Relaxed surfaces of Ca2ScSbO6 (P21/c)

Miller indices refer to the conventional cell with roughly a = 5.6 Å, b = 5.7 Å, c = 9.7 Å, beta = 124.9°. A slab's termination, or an adsorbate's site, needn't be the most stable one. Unless it was free, the lattice is the bulk crystal's, which may come from another functional.

A (001) slab (8 Ca, 24 O, 4 Sb and 4 Sc atoms), relaxed in r2SCAN with the first 14 atoms held:
40
Lattice="5.4904 0 0 0 5.6433 0 0 0 29.229" pbc="T T F"
Sc 0 0 11.844
Sb 2.745 2.822 11.844
O 1.149 3.936 12.229
O 1.682 1.191 12.251
O 3.272 3.008 13.749
Ca 0.07 2.539 13.805
Ca 2.676 5.361 13.809
O 4.964 0.186 13.866
O 1.597 1.114 15.386
O 1.063 4.013 15.363
Sb 0 0 15.771
Sc 2.745 2.822 15.771
O 4.428 1.631 16.178
O 3.894 4.529 16.156
O 1.548 1.156 7.59
O 1.066 4.054 7.555
Sc 2.619 2.859 7.93
Sb 0.066 0.009 8.012
O 4.319 1.512 8.267
O 3.992 4.443 8.268
Ca 2.841 0.264 9.802
Ca 5.381 3.065 9.793
O 2.222 2.659 9.907
O 0.547 5.467 9.877
O 4.329 1.703 11.425
O 3.805 4.447 11.416
Ca 2.81 0.289 17.716
Ca 5.424 3.111 17.725
O 0.522 5.455 17.669
O 2.226 2.635 17.798
O 4.365 1.754 19.337
O 3.747 4.498 19.333
Sb 2.72 2.816 19.712
Sc 0.015 5.617 19.748
O 1.711 1.156 20.102
O 1.082 3.874 20.061
Ca 5.381 2.444 21.464
Ca 2.889 5.343 21.47
O 3.188 3.033 21.619
O 5.015 0.234 21.68

A (10-1) slab (8 Ca, 24 O, 4 Sb and 4 Sc atoms), relaxed in r2SCAN:
40
Lattice="5.6433 0 0 0 7.8533 0 0 0 25.5532" pbc="T T F"
O 1.049 0.053 7.788
O 0.872 3.84 7.777
O 3.1 5.965 8.054
Ca 5.5 5.828 8.328
Ca 5.515 1.953 8.544
Sc 2.561 3.976 8.62
O 3.093 1.867 8.707
Sb 2.695 7.766 8.736
O 4.48 7.594 9.631
O 4.492 4.276 9.822
O 1.726 4.275 10.421
O 1.857 7.531 10.449
O 0.247 2.015 10.833
Sc 0.005 0.007 11.386
Sb 0.014 3.921 11.369
Ca 3.144 5.818 11.395
Ca 2.585 1.958 11.468
O 5.482 5.837 11.898
O 4.043 3.496 12.47
O 3.974 0.399 12.573
O 1.152 3.528 12.98
O 1.221 0.43 13.083
O 2.66 5.943 13.655
Ca 5.407 1.968 14.085
Sb 2.836 0.006 14.184
Sc 2.827 3.92 14.167
Ca 0.322 5.963 14.158
O 3.068 1.912 14.72
O 4.679 4.249 15.104
O 4.548 7.506 15.132
O 1.67 7.504 15.731
O 1.658 4.187 15.922
O 0.271 2.06 16.847
Sb 5.517 4.015 16.818
Sc 5.383 7.804 16.933
Ca 2.693 1.974 17.01
Ca 2.678 5.952 17.225
O 0.278 5.815 17.5
O 3.693 0.087 17.776
O 3.87 3.874 17.765

A (010) slab (8 Ca, 24 O, 4 Sb and 4 Sc atoms), relaxed in r2SCAN:
40
Lattice="5.4904 0 0 -0.0002 7.8533 0 0 0 25.8669" pbc="T T F"
O 4.42 0.154 7.756
O 4.585 3.822 7.808
O 2.233 1.88 8.395
Ca 5.354 5.843 8.447
Sc 2.92 3.83 8.704
Sb 2.846 0.075 8.811
Ca 5.488 1.993 8.78
O 3.007 5.949 8.784
O 1.098 7.555 9.658
O 1.068 4.319 9.88
O 3.728 0.373 10.491
O 3.821 3.56 10.498
Ca 2.654 5.826 11.215
O 0.531 2.008 11.312
Sc 0.025 0.026 11.503
Sb 0.017 3.906 11.495
O 4.986 5.832 11.629
Ca 2.805 1.988 11.904
O 1.613 4.288 12.632
O 1.698 7.452 12.702
O 4.358 0.362 13.235
O 4.443 3.525 13.165
Ca 0.06 5.914 13.963
O 2.241 1.906 14.238
Sc 2.77 3.952 14.363
Sb 2.762 7.832 14.372
O 3.276 5.935 14.555
Ca 5.399 1.9 14.652
O 0.983 4.299 15.376
O 1.076 7.487 15.369
O 3.814 0.392 15.987
O 3.843 3.628 16.209
O 0.262 2.022 17.083
Sb 0.101 4.001 17.056
Ca 2.743 5.919 17.087
Sc 0.174 7.757 17.163
Ca 2.609 1.916 17.42
O 4.978 5.807 17.472
O 1.675 4.081 18.111
O 1.84 7.749 18.059

A (11-1) slab (12 Ca, 36 O, 6 Sb and 6 Sc atoms), relaxed in r2SCAN with the first 20 atoms held:
60
Lattice="7.8533 0 0 0.0001 7.8735 0 0 0 25.6123" pbc="T T F"
O 5.949 7.531 11.445
O 3.519 5.739 11.578
O 0.385 5.854 11.585
O 2.022 3.328 11.705
Sc 0 3.829 11.953
Sb 3.927 3.829 11.953
Sb 0 7.765 11.953
Sc 3.927 7.765 11.953
O 5.832 4.329 12.201
O 7.468 1.804 12.32
O 4.334 1.919 12.328
O 1.905 0.126 12.46
Ca 1.966 5.897 13.673
Ca 1.961 2.057 13.773
O 3.542 4.143 13.874
O 7.446 7.338 13.852
O 0.407 4.148 13.989
O 4.312 7.343 13.967
Ca 5.892 1.555 14.067
Ca 5.888 5.589 14.167
O 5.978 3.861 7.503
O 3.674 1.878 7.712
O 0.292 2.011 7.734
O 2.036 7.51 7.785
Sc 4.042 3.846 8.018
Sc 0.031 0.029 8.066
Sb 3.909 0.005 8.138
Sb 7.797 3.874 8.108
O 5.838 0.199 8.3
O 1.901 4.077 8.361
O 7.693 5.816 8.416
O 4.117 5.941 8.421
Ca 1.972 2.058 9.671
Ca 1.96 5.996 9.739
O 0.376 0.332 10.035
O 3.561 0.369 10.005
O 4.309 3.525 9.999
O 7.414 3.501 9.967
Ca 5.892 5.664 10.039
Ca 5.878 1.719 10.201
O 5.963 3.475 15.445
O 3.492 1.696 15.54
O 0.431 1.826 15.548
O 2.027 7.149 15.605
Sb 0.034 3.729 15.91
Sc 3.89 3.71 15.947
Sb 3.932 7.656 15.89
Sc 7.839 7.681 15.929
O 5.83 0.315 16.102
O 4.364 5.748 16.241
O 7.48 5.638 16.272
O 1.905 4.006 16.49
Ca 1.931 1.757 17.562
Ca 1.892 6.113 17.614
O 3.566 0.036 17.811
O 7.449 3.351 17.82
Ca 5.856 5.089 17.815
O 0.438 0.032 17.874
Ca 5.856 1.718 17.855
O 4.383 3.391 17.896

A (111) slab (16 Ca, 48 O, 8 Sb and 8 Sc atoms), relaxed in r2SCAN:
80
Lattice="7.8735 0 0 -0.2163 11.1183 0 0 0 25.8708" pbc="T T F"
O 3.949 0.84 7.815
O 7.723 4.41 7.775
O 0.065 10.041 7.807
O 3.769 6.355 7.892
O 5.974 8.109 8.205
Ca 5.862 5.653 8.486
Ca 5.808 11.055 8.535
Ca 1.853 5.559 8.626
O 6.148 2.25 8.718
Sc 4.032 2.476 8.743
O 2.063 3.201 8.815
Sc 3.982 8.034 8.771
Ca 2.051 10.883 8.811
Sb 0.101 2.89 8.892
Sb -0.103 8.477 8.876
O 1.879 8.343 9.051
O 0.552 1.15 9.713
O 7.705 6.658 9.67
O 4.15 10.003 9.83
O 4.606 4.343 10.004
O 7.312 9.44 10.459
O 3.783 1.614 10.557
O 7.762 3.739 10.607
O 4.322 7.203 10.557
O 2.155 5.484 10.986
Ca 2.027 2.916 11.405
Sc 0.204 0.017 11.493
Ca 5.78 2.837 11.47
Sb 4.072 5.501 11.526
Sc 0.14 5.583 11.547
O 2.003 10.561 11.467
Sb 3.929 11.038 11.515
O 6.051 0.488 11.601
Ca 2.311 8.219 11.635
Ca 6.055 8.134 11.837
O 5.986 5.607 12.071
O 3.766 3.868 12.619
O 0.379 7.348 12.623
O 4.306 9.429 12.609
O 0.696 1.612 12.788
O 3.565 6.672 13.083
O 3.882 0.935 13.248
O 0.495 4.416 13.252
O 7.611 9.974 13.262
O 6.148 2.677 13.8
Ca 6.08 0.149 14.034
Ca 1.949 0.064 14.236
Sc 4.12 2.701 14.324
Sb 0.188 2.783 14.345
O 6.083 7.796 14.269
Ca 6.354 5.447 14.401
Sc 4.057 8.267 14.377
Sb 0.115 8.364 14.356
O 2.042 8.842 14.404
Ca 2.234 5.368 14.466
O 2.106 2.8 14.885
O 7.812 1.08 15.314
O 4.373 4.545 15.263
O 0.477 6.67 15.314
O 4.606 9.962 15.411
O 7.528 3.941 15.867
O -0.105 9.399 16.041
O 4.429 1.626 16.201
O 3.708 7.134 16.158
O 2.166 11.059 16.82
Sb 4.159 5.394 16.978
Sb 4.147 10.925 16.994
Sc 0.279 0.25 17.1
O 2.197 5.083 17.055
Sc 0.229 5.807 17.127
Ca 1.993 8.519 17.06
Ca 2.407 2.724 17.244
O 5.986 6.034 17.153
Ca 6.109 8.347 17.336
Ca 6.272 2.631 17.385
O 6.16 0.175 17.666
O 0.491 1.929 17.979
O 4.412 3.874 18.095
O 0.312 7.444 18.056
O 3.979 9.361 18.063

A (11-3) slab (16 Ca, 48 O, 8 Sb and 8 Sc atoms), relaxed in r2SCAN:
80
Lattice="7.8735 0 0 0.2161 11.1185 0 0 0 25.705" pbc="T T F"
O 3.709 7.084 7.558
O 3.769 1.747 7.754
O 7.77 3.634 7.761
O 0.341 9.222 7.779
O 5.854 0.055 8.176
Ca 5.954 2.558 8.437
Ca 1.819 2.679 8.564
Ca 6.315 8.359 8.629
Sc 7.945 5.28 8.687
O 6.011 6.033 8.685
Ca 2.208 8.416 8.685
Sc 8.04 10.855 8.73
Sb 4.005 0.152 8.777
O 2.199 4.99 8.764
Sb 4.048 5.685 8.761
O 2.036 0.006 9.011
O 4.326 9.416 9.445
O 4.579 4.015 9.712
O 0.541 7.176 9.845
O 7.586 1.644 9.869
O 3.783 6.634 10.424
O 7.498 9.849 10.374
O 4.33 1.009 10.466
O 7.759 4.471 10.539
O 2.034 2.779 10.937
Ca 1.957 5.407 11.283
Ca 5.841 5.477 11.37
Sb 0.215 8.304 11.438
Sc 4.138 8.397 11.431
O 2.117 8.917 11.395
Sb 0.119 2.742 11.468
Sc 4.048 2.818 11.471
O 6.162 7.793 11.509
Ca 2.261 0.125 11.57
Ca 6.134 0.194 11.718
O 6.07 2.767 11.987
O 0.363 1.055 12.494
O 3.741 4.543 12.588
O 0.719 6.799 12.636
O 4.537 10.071 12.597
O 3.542 1.558 13.069
O 0.52 3.814 13.117
O 7.814 9.405 13.108
O 3.898 7.303 13.211
O 6.064 5.59 13.718
Ca 6.001 8.163 13.987
Ca 2 8.233 14.135
O 5.973 0.564 14.196
Sc 0.213 5.539 14.234
Sb 4.142 5.616 14.237
Sb 4.046 0.054 14.267
Ca 6.294 2.88 14.335
O 2.36 10.559 14.31
Sc 0.339 11.078 14.274
Ca 2.304 2.95 14.422
O 2.227 5.578 14.768
O 4.376 3.886 15.166
O 7.805 7.348 15.239
O 0.478 1.723 15.281
O 4.853 9.627 15.331
O 4.548 6.713 15.836
O 3.72 1.181 15.86
O 7.555 4.342 15.993
O 8.024 10.059 16.26
O 2.225 8.351 16.694
Sb 0.213 2.672 16.944
O 2.062 3.367 16.941
Sb 0.256 8.205 16.928
O 6.124 2.324 17.02
Sc 4.189 3.077 17.018
Sc 4.311 8.621 16.975
Ca 2.269 11.06 17.02
Ca 2.442 5.678 17.141
Ca 6.035 11.116 17.076
Ca 6.18 5.8 17.268
O 6.281 8.302 17.529
O 4.365 4.723 17.944
O 4.136 10.253 17.926
O 0.492 6.61 17.951
O 0.552 1.273 18.147
